Relaxed crystal structures

LaZn13 (Fm-3c), relaxed in r2SCAN:
{"group": "Fm-3c", "cell": {"a": 12.049}, "sites": [["La", "8a", 0.25, 0.25, 0.25], ["Zn", "8b", 0, 0, 0], ["Zn", "96i", 0, 0.1206, 0.1786]]}

LaMoZn12 (Fm-3c), relaxed in r2SCAN:
{"group": "Fm-3c", "cell": {"a": 12.235}, "sites": [["La", "8a", 0.25, 0.25, 0.25], ["Mo", "8b", 0, 0, 0], ["Zn", "96i", 0, 0.1229, 0.1797]]}

LaZr2Zn9 (R-3m), relaxed in r2SCAN:
{"group": "R-3m", "cell": {"a": 5.294, "c": 25.352}, "sites": [["La", "3a", 0, 0, 0], ["Zr", "6c", 0, 0, 0.1456], ["Zn", "3b", 0, 0, 0.5], ["Zn", "6c", 0, 0, 0.3356], ["Zn", "18h", 0.5037, 0.4963, 0.0858]]}

LaLu2Zn9 (R-3m), relaxed in r2SCAN:
{"group": "R-3m", "cell": {"a": 5.379, "c": 25.606}, "sites": [["La", "3a", 0, 0, 0], ["Lu", "6c", 0, 0, 0.1439], ["Zn", "3b", 0, 0, 0.5], ["Zn", "6c", 0, 0, 0.3352], ["Zn", "18h", 0.5035, 0.4965, 0.0845]]}

LaLuZn4 (F-43m), relaxed in r2SCAN:
{"group": "F-43m", "cell": {"a": 7.739}, "sites": [["La", "4a", 0, 0, 0], ["Lu", "4c", 0.25, 0.25, 0.25], ["Zn", "16e", 0.6244, 0.6244, 0.6244]]}

LaHf2Zn9 (R-3m), relaxed in r2SCAN:
{"group": "R-3m", "cell": {"a": 5.259, "c": 25.306}, "sites": [["La", "3a", 0, 0, 0], ["Hf", "6c", 0, 0, 0.1457], ["Zn", "3b", 0, 0, 0.5], ["Zn", "6c", 0, 0, 0.3355], ["Zn", "18h", 0.5038, 0.4962, 0.0865]]}

La2ZrZn9 (R3m), relaxed in r2SCAN:
{"group": "R3m", "cell": {"a": 5.457, "c": 25.672}, "sites": [["La", "3a", 0, 0, 0], ["La", "3a", 0, 0, 0.1483], ["Zr", "3a", 0, 0, 0.863], ["Zn", "3a", 0, 0, 0.5047], ["Zn", "3a", 0, 0, 0.3417], ["Zn", "3a", 0, 0, 0.6711], ["Zn", "9b", 0.5045, 0.4955, 0.0877], ["Zn", "9b", 0.4986, 0.5014, 0.9216]]}

LaTh2Zn9 (R-3m), relaxed in r2SCAN:
{"group": "R-3m", "cell": {"a": 5.501, "c": 26.167}, "sites": [["La", "3a", 0, 0, 0], ["Th", "6c", 0, 0, 0.1448], ["Zn", "3b", 0, 0, 0.5], ["Zn", "6c", 0, 0, 0.3355], ["Zn", "18h", 0.5031, 0.4969, 0.0808]]}

LaPa2Zn9 (R-3m), relaxed in r2SCAN:
{"group": "R-3m", "cell": {"a": 5.33, "c": 26.485}, "sites": [["La", "3a", 0, 0, 0], ["Pa", "6c", 0, 0, 0.1519], ["Zn", "3b", 0, 0, 0.5], ["Zn", "6c", 0, 0, 0.3358], ["Zn", "18h", 0.5019, 0.4981, 0.0817]]}

LaHf4Zn8 (P6/mmm), relaxed in r2SCAN:
{"group": "P6/mmm", "cell": {"a": 5.295, "c": 9.58}, "sites": [["La", "1a", 0, 0, 0], ["Zn", "2c", "1/3", "2/3", 0], ["Zn", "6i", 0.5, 0, 0.2295], ["Hf", "2e", 0, 0, 0.3564], ["Hf", "2d", "1/3", "2/3", 0.5]]}

LaHf4Zn8 (P6/mmm), relaxed in r2SCAN:
{"group": "P6/mmm", "cell": {"a": 5.299, "c": 19.171}, "sites": [["La", "2e", 0, 0, 0.1071], ["Zn", "3f", 0.5, 0, 0], ["Zn", "4h", "1/3", "2/3", 0.1156], ["Zn", "6i", 0.5, 0, 0.2278], ["Hf", "2e", 0, 0, 0.2902], ["Hf", "2e", 0, 0, 0.4291], ["Hf", "4h", "1/3", "2/3", 0.3625], ["Zn", "3g", 0.5, 0, 0.5]]}

LaZr4Zn8 (P6/mmm), relaxed in r2SCAN:
{"group": "P6/mmm", "cell": {"a": 5.361, "c": 19.148}, "sites": [["La", "2e", 0, 0, 0.1068], ["Zn", "3f", 0.5, 0, 0], ["Zn", "4h", "1/3", "2/3", 0.1145], ["Zn", "6i", 0.5, 0, 0.2262], ["Zr", "2e", 0, 0, 0.2897], ["Zr", "2e", 0, 0, 0.429], ["Zr", "4h", "1/3", "2/3", 0.3615], ["Zn", "3g", 0.5, 0, 0.5]]}

LaHf4Zn8 (I4/mmm), relaxed in r2SCAN:
{"group": "I4/mmm", "cell": {"a": 9.504, "c": 5.252}, "sites": [["La", "2a", 0, 0, 0], ["Hf", "8i", 0.3521, 0, 0], ["Zn", "8j", 0.2778, 0.5, 0], ["Zn", "8f", 0.25, 0.25, 0.25]]}

LaHf4Zn8 (P4/mmm), relaxed in r2SCAN:
{"group": "P4/mmm", "cell": {"a": 4.418, "c": 12.219}, "sites": [["La", "1a", 0, 0, 0], ["Zn", "2h", 0.5, 0.5, 0.0989], ["Zn", "4i", 0, 0.5, 0.2028], ["Hf", "2g", 0, 0, 0.3544], ["Hf", "2h", 0.5, 0.5, 0.3476], ["Zn", "2e", 0, 0.5, 0.5]]}

LaHf4Zn8 (P6/mmm), relaxed in PBEsol:
{"group": "P6/mmm", "cell": {"a": 5.252, "c": 9.498}, "sites": [["La", "1a", 0, 0, 0], ["Zn", "2c", "1/3", "2/3", 0], ["Zn", "6i", 0.5, 0, 0.2296], ["Hf", "2e", 0, 0, 0.3565], ["Hf", "2d", "1/3", "2/3", 0.5]]}
